Relaxed surfaces of Bi2CuO4 (P4/ncc)

Miller indices refer to the conventional cell with roughly a = 8.5 Å, c = 5.8 Å. A slab's termination, or an adsorbate's site, needn't be the most stable one. Unless it was free, the lattice is the bulk crystal's, which may come from another functional.

A (100) slab with Bi8O12 beyond the crystal's formula (24 Bi, 8 Cu and 44 O atoms), relaxed in r2SCAN+rVV10:
76
Lattice="8.4389 0 0 0 11.5863 0 0 0 25.3394" pbc="T T F"
O 3.991 6.156 7.251
O 0.166 9.014 7.314
Bi 7.825 1.077 7.845
Bi 4.795 4.252 7.754
Bi 7.757 7.156 7.857
Bi 4.938 9.941 7.934
O 1.314 0.262 8.098
O 2.99 9.085 8.124
O 2.961 3.292 8.367
O 1.21 6.206 8.447
O 5.445 1.974 8.778
O 5.519 8.153 8.834
O 7.149 10.95 8.844
O 7.224 4.888 8.862
Bi 3.351 7.05 8.968
Bi 0.998 9.91 8.953
Bi 3.498 1.529 9.463
Bi 0.709 4.385 9.525
O 8.088 2.193 9.591
O 4.689 5.047 9.712
O 7.945 7.878 9.849
O 4.581 10.9 9.767
Cu 6.361 2.31 10.45
Cu 6.354 5.217 10.552
Cu 6.263 8.189 10.628
Cu 6.341 11.065 10.588
O 4.595 2.337 11.305
O 8.121 5.254 11.404
O 4.575 8.163 11.537
O 8.037 11.033 11.477
Bi 0.719 1.366 11.908
Bi 3.509 4.418 11.929
Bi 0.634 7.341 11.934
Bi 3.541 10.092 11.973
O 7.249 2.362 12.151
O 5.458 5.29 12.255
O 5.442 11.018 12.294
O 7.161 8.169 12.356
O 2.997 0.568 13.045
O 1.278 3.417 12.983
O 2.981 6.296 13.084
O 1.19 9.224 13.189
Bi 4.898 1.494 13.366
Bi 7.805 4.245 13.406
Bi 4.93 7.168 13.411
Bi 7.72 10.22 13.431
O 3.863 3.423 13.803
O 0.402 0.553 13.863
O 0.318 6.332 13.935
O 3.843 9.25 14.034
Cu 2.176 3.397 14.711
Cu 2.098 0.521 14.752
Cu 2.085 6.369 14.788
Cu 2.078 9.276 14.89
O 0.494 3.708 15.49
O 3.858 0.687 15.572
O 3.75 6.539 15.627
O 0.35 9.394 15.748
Bi 7.73 7.201 15.814
Bi 4.941 10.057 15.876
Bi 7.441 1.676 16.387
Bi 5.088 4.537 16.371
O 1.29 0.636 16.495
O 2.92 3.433 16.505
O 1.215 6.698 16.478
O 2.994 9.613 16.561
O 7.229 5.381 16.892
O 5.478 8.294 16.972
O 5.449 2.502 17.215
O 7.125 11.324 17.241
Bi 3.501 1.645 17.406
Bi 0.682 4.43 17.482
Bi 0.613 10.509 17.494
Bi 3.644 7.335 17.586
O 8.273 2.572 18.026
O 4.448 5.431 18.089

A (100) slab with Bi12O18 beyond the crystal's formula (32 Bi, 10 Cu and 58 O atoms, net moment 2 μB), relaxed in r2SCAN+rVV10:
100
Lattice="8.4389 0 0 0 11.5863 0 0 0 29.5588" pbc="T T F"
O 8.238 11.302 7.217
Bi 0.527 1.626 7.736
O 7.13 8.484 7.82
Bi 3.538 4.57 7.927
Bi 0.497 7.411 7.898
Bi 3.5 10.26 7.89
O 7.15 2.593 8.221
O 5.406 11.122 8.274
O 3.115 6.54 8.543
O 5.477 5.22 8.562
O 3.014 0.558 8.767
O 1.243 9.181 8.81
O 1.255 3.899 8.883
Bi 7.527 10.293 8.853
Bi 4.951 1.337 9.512
Bi 4.945 7.115 9.493
O 3.756 3.267 9.595
Bi 7.668 4.26 9.563
O 8.228 6.437 9.57
O 0.462 0.88 9.709
O 3.777 9.232 9.663
Cu 2.104 0.491 10.507
Cu 2.113 3.404 10.561
Cu 2.085 9.09 10.553
O 3.877 0.521 11.314
O 4.16 6.28 11.341
O 0.425 3.372 11.478
O 0.445 9.09 11.52
Bi 7.789 1.32 11.979
Bi 5.025 4.23 11.99
Bi 7.892 7.151 12.019
Bi 5.017 10.009 12.002
O 1.277 0.41 12.233
O 3.045 3.357 12.248
O 3.043 9.146 12.23
O 1.273 6.209 12.497
O 5.491 2.219 13.034
O 7.207 5.061 13.109
O 5.475 8.148 13.089
O 7.255 10.939 13.081
Bi 3.508 7.121 13.231
Bi 3.548 1.401 13.388
Bi 0.74 4.26 13.439
Bi 0.749 10.05 13.41
O 8.084 2.186 13.919
O 4.624 5.142 13.865
O 4.634 11.01 13.853
O 8.079 8.113 14.024
Cu 6.352 2.346 14.751
Cu 6.315 5.243 14.785
Cu 6.307 8.14 14.808
Cu 6.344 11.036 14.773
O 4.58 2.32 15.535
O 4.574 7.979 15.64
O 8.025 5.217 15.706
O 8.034 10.935 15.693
Bi 3.47 4.257 16.149
Bi 3.479 10.053 16.12
Bi 0.672 7.195 16.17
Bi 0.711 1.328 16.328
O 5.451 10.854 16.45
O 7.183 2.354 16.47
O 5.404 5.146 16.478
O 7.167 8.013 16.525
O 2.946 0.416 17.062
O 1.177 3.353 17.329
O 2.943 6.204 17.326
O 1.174 9.15 17.311
Bi 4.766 1.358 17.54
Bi 7.641 4.216 17.557
Bi 4.87 7.114 17.58
Bi 7.633 10.023 17.569
O 3.775 3.297 18.039
O 3.795 9.165 18.081
O 0.059 0.487 18.217
O 0.342 6.314 18.245
Cu 2.134 3.297 19.006
Cu 2.107 9.197 18.997
Cu 2.115 6.284 19.052
O 3.757 6.673 19.85
O 0.442 3.439 19.896
O 4.43 0.644 19.989
Bi 7.708 7.13 20.047
O 0.464 9.06 19.964
Bi 4.991 10.053 19.996
Bi 7.714 1.321 20.065
O 2.977 3.388 20.749
Bi 5.132 4.5 20.705
O 2.964 9.692 20.676
O 1.205 6.351 20.792
O 1.105 0.747 21.016
O 7.182 11.013 20.996
O 7.253 5.329 21.284
O 5.508 8.386 21.338
Bi 0.682 10.363 21.631
Bi 3.722 1.618 21.66
O 5.529 2.691 21.739
Bi 0.72 4.467 21.668
Bi 3.693 7.419 21.822
O 4.42 5.509 22.342

A (100) slab with Bi4O6 beyond the crystal's formula (12 Bi, 4 Cu and 22 O atoms), relaxed in r2SCAN+rVV10:
38
Lattice="5.7931 0 0 0 8.4389 0 0 0 25.3394" pbc="T T F"
O 5.515 3.876 7.255
Bi 1.615 4.663 7.687
Bi 4.501 7.61 7.984
O 2.596 2.85 8.161
O 5.309 1.159 8.521
O 0.682 7.254 8.783
O 3.857 5.603 8.881
Bi 4.526 3.4 9.007
Bi 1.369 0.794 9.511
O 0.962 4.656 9.702
O 3.372 8.017 9.727
Cu 0.583 6.317 10.49
Cu 3.437 6.291 10.604
O 0.561 8.08 11.363
O 3.439 4.593 11.488
Bi 1.486 3.606 11.871
Bi 4.299 0.776 12.023
O 0.556 5.496 12.224
O 3.436 7.232 12.308
O 2.357 1.207 13.031
O 5.237 2.943 13.116
Bi 1.494 7.663 13.317
Bi 4.307 4.833 13.468
O 2.355 3.845 13.851
O 5.232 0.358 13.976
Cu 2.357 2.147 14.735
Cu 5.211 2.122 14.849
O 2.421 0.422 15.612
O 4.831 3.783 15.637
Bi 4.424 7.645 15.829
Bi 1.267 5.039 16.333
O 1.936 2.836 16.458
O 5.111 1.185 16.556
O 0.484 7.279 16.818
O 3.197 5.589 17.178
Bi 1.292 0.829 17.356
Bi 4.178 3.776 17.652
O 0.278 4.563 18.084

A (100) slab with Cu2 beyond the crystal's formula (24 Bi, 14 Cu and 48 O atoms, net moment 2 μB), relaxed in r2SCAN+rVV10:
86
Lattice="5.7931 0 0 0 16.8778 0 0 0 27.1184" pbc="T T F"
Cu 3.349 6.115 7.917
Cu 0.332 6.622 7.906
O 0.52 8.442 7.914
Cu 3.462 14.495 7.928
O 0.292 16.812 8.097
O 3.422 4.31 8.152
O 3.757 12.733 8.175
O 3.271 7.856 8.29
O 2.994 16.164 8.29
Bi 4.529 9.581 8.484
Bi 4.33 0.934 8.606
Bi 1.543 3.184 8.602
O 0.425 5.029 8.723
Bi 1.641 12.08 8.664
O 0.675 13.949 9.08
O 2.469 9.968 9.712
Bi 1.326 16.101 9.716
O 5.359 2.832 9.845
Bi 1.607 8.046 9.789
O 2.231 1.361 9.911
O 5.495 11.449 9.852
Bi 4.453 4.729 10.02
Bi 4.571 13.344 10.131
O 5.275 8.901 10.423
O 4.944 0.322 10.606
O 2.339 3.721 10.606
O 2.471 12.37 10.639
Cu 5.295 1.995 11.522
Cu 2.345 2.133 11.535
Cu 5.435 10.519 11.482
Cu 2.534 10.651 11.483
O 2.499 8.891 12.296
O 2.303 0.523 12.429
O 5.279 3.777 12.362
O 5.286 12.228 12.358
Bi 4.4 7.744 12.73
Bi 1.426 4.971 12.84
Bi 1.456 13.381 12.829
Bi 4.253 16.201 12.852
O 2.374 3.023 13.155
O 5.333 9.603 13.15
O 2.349 11.462 13.201
O 5.168 1.229 13.25
O 0.625 7.21 13.868
O 3.444 13.855 13.918
O 3.419 5.416 13.963
O 0.46 15.714 13.968
Bi 4.367 3.468 14.278
Bi 1.54 9.116 14.266
Bi 4.337 11.936 14.289
Bi 1.393 0.695 14.388
O 3.49 7.916 14.689
O 0.514 4.662 14.756
O 0.507 13.089 14.761
O 3.294 16.426 14.823
Cu 3.448 6.306 15.584
Cu 0.498 6.444 15.597
Cu 3.259 14.665 15.635
Cu 0.358 14.798 15.637
O 3.454 4.717 16.512
O 0.849 8.117 16.512
O 3.323 12.946 16.479
O 0.518 16.416 16.696
Bi 1.222 11.973 16.988
Bi 1.34 3.71 17.098
O 3.562 7.078 17.207
Bi 4.186 0.392 17.329
O 0.435 5.607 17.274
O 0.298 13.867 17.266
Bi 4.467 9.216 17.403
O 3.324 15.348 17.407
O 5.118 11.368 18.039
O 5.368 3.41 18.395
Bi 4.25 5.255 18.517
Bi 1.463 7.505 18.513
Bi 4.152 13.237 18.454
Bi 1.265 15.736 18.635
O 2.522 0.583 18.828
O 2.8 9.152 18.828
O 2.036 12.583 18.944
O 2.371 4.129 18.967
O 5.501 8.505 19.021
Cu 5.461 1.817 19.212
Cu 2.444 2.323 19.201
Cu 2.331 10.822 19.19
O 5.273 16.874 19.204

A (100) slab with Bi8O14 beyond the crystal's formula (24 Bi, 8 Cu and 46 O atoms, net moment 4 μB), relaxed in r2SCAN+rVV10:
78
Lattice="8.4389 0 0 0 11.5863 0 0 0 25.3394" pbc="T T F"
O 0.179 3.35 7.304
O 4.123 6.23 7.311
O 0.075 9.201 7.344
Bi 7.873 1.409 7.746
Bi 4.996 4.373 7.824
Bi 7.767 7.267 7.81
Bi 5.056 9.974 7.996
O 1.284 0.442 8.164
O 1.233 6.298 8.175
O 3.054 9.178 8.22
O 3.075 3.472 8.505
O 5.451 2.049 8.802
Bi 3.282 7.147 8.929
O 5.547 8.163 8.883
Bi 0.78 4.303 9.018
O 7.087 5.131 8.985
Bi 0.855 10.104 9.017
O 7.111 10.884 9.044
Bi 3.492 1.6 9.394
O 7.995 2.144 9.748
O 4.753 5.075 9.844
O 8.008 7.923 9.83
O 4.693 10.92 9.878
Cu 6.293 2.317 10.519
Cu 6.352 5.253 10.638
Cu 6.319 8.184 10.64
Cu 6.349 11.039 10.675
O 4.502 2.338 11.322
O 7.979 5.312 11.484
O 7.984 11.066 11.495
O 4.625 8.148 11.554
Bi 0.612 1.468 11.836
Bi 0.653 7.24 11.847
Bi 3.455 4.409 11.894
Bi 3.556 10.063 11.952
O 7.149 2.357 12.255
O 5.446 5.255 12.256
O 5.467 11.063 12.301
O 7.225 8.146 12.36
O 2.972 0.523 13.039
O 1.214 3.44 12.979
O 2.993 6.331 13.083
O 1.29 9.229 13.085
Bi 4.883 1.523 13.387
Bi 4.984 7.177 13.445
Bi 7.786 4.346 13.493
Bi 7.827 10.118 13.503
O 0.455 0.52 13.844
O 3.814 3.438 13.785
O 0.46 6.274 13.856
O 3.937 9.248 14.018
Cu 2.09 0.548 14.665
Cu 2.12 3.402 14.7
Cu 2.087 6.333 14.702
Cu 2.146 9.27 14.821
O 3.746 0.667 15.462
O 0.431 3.663 15.509
O 3.686 6.511 15.495
O 0.444 9.442 15.591
Bi 4.947 9.986 15.945
O 1.328 0.702 16.296
Bi 7.584 1.482 16.322
Bi 7.659 7.284 16.321
Bi 5.157 4.44 16.411
O 1.352 6.456 16.354
O 2.892 3.424 16.456
O 2.988 9.537 16.537
O 5.364 8.114 16.834
O 5.385 2.408 17.119
O 7.206 5.288 17.165
O 7.155 11.144 17.176
Bi 3.382 1.613 17.343
Bi 0.672 4.319 17.529
Bi 3.443 7.213 17.515
Bi 0.566 10.177 17.594
O 8.364 2.385 17.995
O 4.316 5.356 18.028
O 8.26 8.236 18.035

A (100) slab (24 Bi, 12 Cu and 48 O atoms), relaxed in r2SCAN+rVV10:
84
Lattice="5.7931 0 0 0 16.8778 0 0 0 27.1184" pbc="T T F"
O 2.474 8.517 8.02
Cu 2.606 10.346 8.015
Cu 5.434 10.801 8.021
O 5.151 4.128 8.209
O 5.358 12.624 8.18
O 2.288 16.858 8.334
Bi 4.233 7.221 8.483
O 5.421 9.06 8.456
Bi 1.364 4.694 8.617
O 2.522 12.025 8.654
Bi 1.363 13.886 8.667
Bi 4.3 16.322 8.776
O 5.302 1.326 9.041
O 2.369 2.825 8.972
O 0.481 6.846 9.647
O 3.384 5.424 9.848
Bi 1.309 8.79 9.833
O 3.388 14.222 9.849
Bi 4.328 3.277 9.892
Bi 1.461 0.941 9.955
Bi 4.234 12.285 9.989
O 0.526 15.654 10.039
O 3.494 7.824 10.479
O 0.681 4.42 10.655
O 0.61 13.266 10.66
O 3.628 16.661 10.804
Cu 0.423 6.149 11.418
Cu 3.368 6.262 11.434
Cu 0.512 14.821 11.626
Cu 3.357 14.952 11.602
O 0.418 7.93 12.187
O 3.363 4.676 12.352
O 3.394 13.164 12.382
Bi 4.322 9.114 12.614
O 0.537 16.412 12.557
Bi 1.451 3.505 12.78
Bi 1.478 11.951 12.802
Bi 4.403 0.727 12.948
O 3.4 7.217 13.011
O 0.544 5.397 13.17
O 0.535 13.875 13.217
O 3.452 15.702 13.364
O 2.341 9.614 13.755
O 5.249 3.042 13.948
O 5.258 11.442 13.902
O 2.393 1.222 14.107
Bi 1.391 7.712 14.17
Bi 4.342 4.934 14.339
Bi 4.315 13.366 14.317
Bi 1.471 16.202 14.505
O 5.257 8.905 14.562
O 2.399 12.153 14.736
O 2.43 3.763 14.766
O 5.375 0.509 14.931
Cu 2.437 10.365 15.516
Cu 5.281 10.496 15.492
Cu 2.425 2.177 15.684
Cu 5.37 2.29 15.7
O 2.165 8.656 16.314
O 5.112 4.019 16.464
O 5.183 12.051 16.458
O 2.3 0.615 16.639
O 5.267 9.663 17.08
Bi 1.559 13.032 17.129
Bi 1.465 5.161 17.227
Bi 4.332 7.498 17.164
O 2.409 3.015 17.271
O 2.406 11.095 17.27
Bi 4.484 16.527 17.285
O 5.312 1.593 17.471
O 3.424 5.614 18.146
O 0.491 7.113 18.078
Bi 1.494 8.994 18.342
Bi 4.429 3.745 18.501
Bi 4.43 11.431 18.451
O 3.271 13.292 18.464
Bi 1.561 1.218 18.635
O 0.372 16.257 18.662
O 3.505 8.459 18.784
O 0.642 4.311 18.909
O 0.435 12.692 18.938
Cu 0.36 14.516 19.097
Cu 3.187 14.97 19.104
O 3.319 16.8 19.099

A (100) slab with Cu2 beyond the crystal's formula (24 Bi, 14 Cu and 48 O atoms, net moment 2 μB), relaxed in r2SCAN+rVV10:
86
Lattice="8.4389 0 0 0 11.5863 0 0 0 27.1184" pbc="T T F"
Cu 6.708 11.32 7.811
Cu 6.09 2.356 7.876
O 8.281 5.44 8.032
Cu 6.125 8.21 7.955
O 0.092 11.2 7.956
O 4.297 2.264 8.155
O 4.355 7.914 8.157
O 7.793 2.687 8.252
O 7.839 8.505 8.296
Bi 1.094 1.465 8.546
Bi 0.995 7.098 8.535
Bi 3.348 9.876 8.583
O 5.116 11.114 8.62
Bi 3.526 4.299 8.694
O 5.421 5.108 9.227
Bi 7.725 4.387 9.689
O 2.886 0.333 9.799
O 1.41 3.478 9.813
O 1.453 9.248 9.829
Bi 7.993 10.125 9.818
O 2.976 6.218 9.892
Bi 4.774 1.223 10.003
Bi 4.896 7.102 10.135
O 0.394 0.678 10.473
O 0.393 6.497 10.54
O 3.746 3.322 10.649
O 3.901 9.232 10.582
Cu 2.036 0.391 11.476
Cu 2.12 3.375 11.481
Cu 2.055 6.278 11.522
Cu 2.211 9.142 11.54
O 3.776 0.467 12.342
O 0.491 3.41 12.335
O 3.802 6.357 12.383
O 0.459 9.193 12.385
Bi 7.758 1.47 12.801
Bi 4.943 4.347 12.798
Bi 7.758 7.255 12.787
Bi 4.957 10.153 12.859
O 2.969 3.441 13.114
O 1.197 0.516 13.173
O 1.206 6.364 13.225
O 3.066 9.211 13.242
O 5.373 2.375 13.877
O 7.233 5.222 13.893
O 7.242 11.07 13.946
O 5.47 8.145 14.004
Bi 3.482 1.434 14.259
Bi 0.681 4.331 14.332
Bi 3.496 7.239 14.321
Bi 0.68 10.116 14.318
O 7.979 2.393 14.733
O 4.636 5.23 14.736
O 7.948 8.177 14.783
O 4.662 11.119 14.776
Cu 6.228 2.444 15.579
Cu 6.384 5.308 15.596
Cu 6.319 8.211 15.637
Cu 6.403 11.196 15.643
O 4.538 2.354 16.537
O 4.693 8.264 16.469
O 8.046 5.089 16.578
O 8.045 10.908 16.645
Bi 3.542 4.484 16.984
Bi 3.665 10.363 17.116
O 5.462 5.368 17.227
Bi 0.446 1.461 17.3
O 6.986 2.339 17.289
O 7.029 8.108 17.306
O 5.553 11.253 17.32
Bi 0.714 7.199 17.429
O 3.018 6.478 17.891
Bi 4.913 7.287 18.425
O 3.323 0.472 18.498
Bi 5.091 1.71 18.536
Bi 7.444 4.488 18.584
Bi 7.345 10.122 18.572
O 0.599 3.081 18.822
O 0.646 8.899 18.867
O 4.083 3.672 18.961
O 4.142 9.322 18.963
O 0.158 6.146 19.087
O 8.347 0.386 19.162
Cu 2.314 3.377 19.163
Cu 2.349 9.23 19.242
Cu 1.731 0.266 19.307

A (100) slab with Cu3 beyond the crystal's formula (26 Bi, 16 Cu and 52 O atoms, net moment 2 μB), relaxed in r2SCAN+rVV10:
94
Lattice="5.7931 0 0 0 16.8778 0 0 0 30.5332" pbc="T T F"
O 0.74 15.124 7.211
Bi 1.376 0.098 7.702
O 3.306 16.449 8.187
Cu 0.535 14.443 8.845
Cu 3.354 14.807 9.017
Cu 3.332 6.101 9.624
Cu 0.32 6.58 9.574
O 0.456 8.405 9.571
O 3.431 4.29 9.803
O 3.51 13.135 9.808
O 0.708 16.83 9.799
O 3.214 7.839 10.005
Bi 4.469 9.556 10.098
Bi 1.586 3.191 10.335
O 0.401 4.95 10.313
Bi 1.56 12.051 10.309
Bi 4.389 0.735 10.376
O 0.557 13.984 10.606
O 3.559 15.639 10.754
O 2.399 9.998 11.346
O 5.347 11.552 11.402
O 5.342 2.756 11.537
Bi 1.529 8.07 11.476
O 2.474 1.183 11.601
Bi 4.452 4.666 11.708
Bi 4.416 13.494 11.731
Bi 1.481 16.151 11.736
O 5.226 8.988 12.036
O 2.382 12.442 12.248
O 5.313 0.273 12.312
O 2.374 3.713 12.269
Cu 5.354 10.62 13.06
Cu 2.479 10.709 13.107
Cu 5.389 1.961 13.26
Cu 2.465 2.062 13.282
O 2.394 8.942 13.91
O 5.283 12.283 14.039
O 5.276 3.72 14.066
O 2.35 0.357 14.187
Bi 4.349 7.784 14.426
Bi 1.448 4.914 14.538
Bi 1.43 13.409 14.591
O 5.281 9.682 14.725
Bi 4.326 16.114 14.691
O 2.359 11.481 14.84
O 2.352 2.997 14.947
O 5.256 1.162 14.991
O 0.537 7.277 15.542
O 3.441 5.442 15.586
O 3.434 13.835 15.693
Bi 1.467 9.203 15.842
O 0.512 15.634 15.808
Bi 4.363 11.908 15.942
Bi 4.346 3.525 15.995
Bi 1.444 0.655 16.107
O 3.443 8.082 16.346
O 0.517 4.718 16.467
O 0.511 13.034 16.494
O 3.399 16.375 16.623
Cu 3.328 6.377 17.251
Cu 0.404 6.478 17.273
Cu 3.314 14.608 17.426
Cu 0.439 14.697 17.473
O 0.48 8.166 18.221
O 3.42 4.725 18.264
O 3.411 12.875 18.286
O 0.567 16.329 18.497
Bi 1.342 3.773 18.825
Bi 4.312 9.166 18.797
Bi 1.377 11.823 18.802
O 3.319 7.256 18.932
O 0.451 5.683 18.996
Bi 4.264 0.369 19.057
O 0.446 13.765 19.131
O 3.394 15.319 19.187
O 2.234 9.677 19.779
O 5.236 11.332 19.927
O 5.392 3.489 20.22
Bi 4.207 5.248 20.198
Bi 1.404 7.704 20.157
Bi 4.233 13.266 20.224
Bi 1.325 15.76 20.436
O 2.579 0.6 20.528
O 2.362 4.149 20.73
O 5.085 8.487 20.734
O 2.283 12.182 20.725
Cu 2.461 2.338 20.909
O 5.337 0.034 20.962
Cu 5.473 1.859 20.959
Cu 2.439 10.51 21.516
Cu 5.258 10.873 21.688
O 2.487 8.867 22.346
Bi 4.417 8.34 22.832
O 5.054 10.192 23.322

A (100) slab with Cu2 beyond the crystal's formula (12 Bi, 8 Cu and 24 O atoms), relaxed in r2SCAN+rVV10:
44
Lattice="5.7931 0 0 0 8.4389 0 0 0 27.1184" pbc="T T F"
Cu 3.387 6.023 7.824
Cu 0.498 6.63 7.827
O 3.536 4.214 7.98
O 0.644 8.438 7.987
O 0.42 4.96 8.425
O 3.322 7.687 8.439
Bi 4.553 0.978 8.512
Bi 1.655 3.233 8.509
O 2.542 1.364 9.808
O 5.436 2.851 9.806
Bi 4.508 4.738 9.907
Bi 1.613 7.916 9.915
O 5.322 0.359 10.469
O 2.423 3.858 10.464
Cu 5.401 2.022 11.489
Cu 2.505 2.197 11.488
O 2.38 0.452 12.345
O 5.276 3.767 12.346
Bi 1.436 4.941 12.85
Bi 4.333 7.716 12.851
O 5.253 1.191 13.188
O 2.357 3.028 13.187
O 3.436 5.411 13.932
O 0.541 7.248 13.93
Bi 1.46 0.722 14.268
Bi 4.357 3.498 14.268
O 0.517 4.672 14.773
O 3.413 7.987 14.773
Cu 3.288 6.242 15.631
Cu 0.392 6.417 15.63
O 0.471 8.08 16.649
O 3.37 4.581 16.654
Bi 4.18 0.523 17.203
Bi 1.285 3.701 17.211
O 0.357 5.588 17.312
O 3.252 7.075 17.31
Bi 4.138 5.205 18.609
Bi 1.24 7.461 18.606
O 2.471 0.752 18.68
O 5.373 3.478 18.694
O 5.149 0.001 19.132
O 2.257 4.225 19.139
Cu 5.295 1.809 19.291
Cu 2.406 2.416 19.294

A (100) slab (16 Bi, 8 Cu and 32 O atoms), relaxed in r2SCAN+rVV10:
56
Lattice="5.7931 0 0 0 8.4389 0 0 0 31.3378" pbc="T T F"
Cu 3.401 6.095 7.986
O 0.257 8.341 8.06
O 3.013 7.806 8.246
O 3.639 4.328 8.252
Bi 4.357 1.011 8.579
Bi 1.587 3.473 8.733
O 0.702 5.381 9.243
Bi 1.35 7.756 9.678
O 2.231 1.421 9.865
O 5.414 2.933 9.873
Bi 4.579 4.863 10.141
O 4.974 0.374 10.578
O 2.437 3.725 10.735
Cu 5.342 2.023 11.513
Cu 2.401 2.096 11.537
O 2.352 0.444 12.366
O 5.349 3.763 12.387
Bi 1.513 4.919 12.844
Bi 4.313 7.733 12.788
O 5.242 1.164 13.21
O 2.412 2.94 13.183
O 3.471 5.378 13.972
O 0.528 7.169 13.95
Bi 1.428 0.64 14.324
Bi 4.421 3.484 14.304
O 0.602 4.576 14.79
O 3.384 7.976 14.77
Cu 0.464 6.282 15.667
Cu 3.361 6.282 15.67
O 3.499 4.576 16.547
O 0.489 7.976 16.567
Bi 4.325 0.64 17.013
Bi 1.525 3.483 17.033
O 0.574 5.378 17.365
O 3.426 7.169 17.386
O 2.347 1.163 18.126
O 5.309 2.94 18.154
Bi 4.41 4.919 18.493
Bi 1.417 7.733 18.549
O 2.452 3.762 18.949
O 5.25 0.444 18.97
Cu 2.446 2.022 19.824
Cu 5.298 2.095 19.8
O 5.334 3.724 20.603
O 2.078 0.373 20.759
Bi 1.683 4.861 21.196
O 5.128 1.419 21.472
O 2.518 2.931 21.464
Bi 4.247 7.754 21.659
O 3.598 5.38 22.095
Bi 4.483 3.472 22.604
Bi 1.461 1.01 22.757
O 0.742 4.326 23.086
O 0.118 7.803 23.09
O 3.154 8.342 23.277
Cu 0.504 6.093 23.351

A (100) slab with Bi8O14 beyond the crystal's formula (24 Bi, 8 Cu and 46 O atoms), relaxed in r2SCAN+rVV10:
78
Lattice="5.7931 0 0 0 16.8778 0 0 0 25.3394" pbc="T T F"
O 2.454 8.214 7.1
O 5.096 4.116 7.274
O 2.401 0.034 7.386
O 5.362 12.305 7.423
Bi 1.3 4.74 7.719
Bi 4.187 7.02 7.661
Bi 1.393 13.307 7.827
Bi 4.329 16.162 7.825
O 2.278 2.912 8.17
O 5.251 1.177 8.273
O 2.409 11.47 8.307
O 0.325 7.172 8.827
Bi 1.617 8.955 8.789
O 3.353 5.514 8.918
Bi 1.46 0.786 9.05
Bi 4.275 3.322 8.985
O 3.56 13.937 9.033
O 0.628 15.52 9.041
Bi 4.313 11.927 9.148
O 3.436 8.057 9.592
O 0.587 4.635 9.724
O 0.675 13.149 9.873
O 3.626 16.341 9.869
Cu 0.407 6.339 10.551
Cu 3.304 6.355 10.614
Cu 3.465 14.732 10.66
Cu 0.55 14.769 10.671
O 0.492 8.074 11.432
O 3.402 4.662 11.482
O 3.423 13.079 11.488
O 0.545 16.387 11.519
Bi 4.364 9.143 11.85
Bi 1.462 3.59 11.881
Bi 1.449 11.94 11.871
Bi 4.366 0.694 11.967
O 0.549 5.479 12.273
O 3.381 7.303 12.269
O 0.546 13.879 12.312
O 3.469 15.574 12.29
O 2.324 9.743 13.049
O 5.247 11.438 13.027
O 2.412 1.136 13.071
O 5.244 2.96 13.067
Bi 1.427 7.745 13.373
Bi 4.331 4.849 13.458
Bi 4.344 13.377 13.468
Bi 1.429 16.174 13.489
O 5.248 8.93 13.82
O 5.301 0.365 13.907
O 2.391 3.777 13.858
O 2.37 12.237 13.851
Cu 2.489 2.084 14.725
Cu 5.243 10.547 14.668
Cu 2.329 10.585 14.679
Cu 5.386 2.1 14.788
O 2.167 8.976 15.47
O 5.119 12.168 15.466
O 5.206 3.804 15.616
O 2.358 0.382 15.747
Bi 1.48 13.389 16.192
Bi 4.333 7.653 16.29
O 5.165 9.796 16.298
O 2.233 11.38 16.306
O 2.44 2.925 16.421
Bi 1.518 5.116 16.354
O 5.468 1.267 16.513
Bi 4.176 16.361 16.55
O 3.384 13.847 17.032
O 0.543 7.261 17.066
O 3.515 5.527 17.169
Bi 1.464 9.154 17.515
Bi 4.401 12.01 17.512
Bi 4.493 3.699 17.62
Bi 1.606 1.419 17.678
O 0.432 13.012 17.916
O 3.392 8.405 17.953
O 0.697 4.323 18.065
O 3.34 0.225 18.239
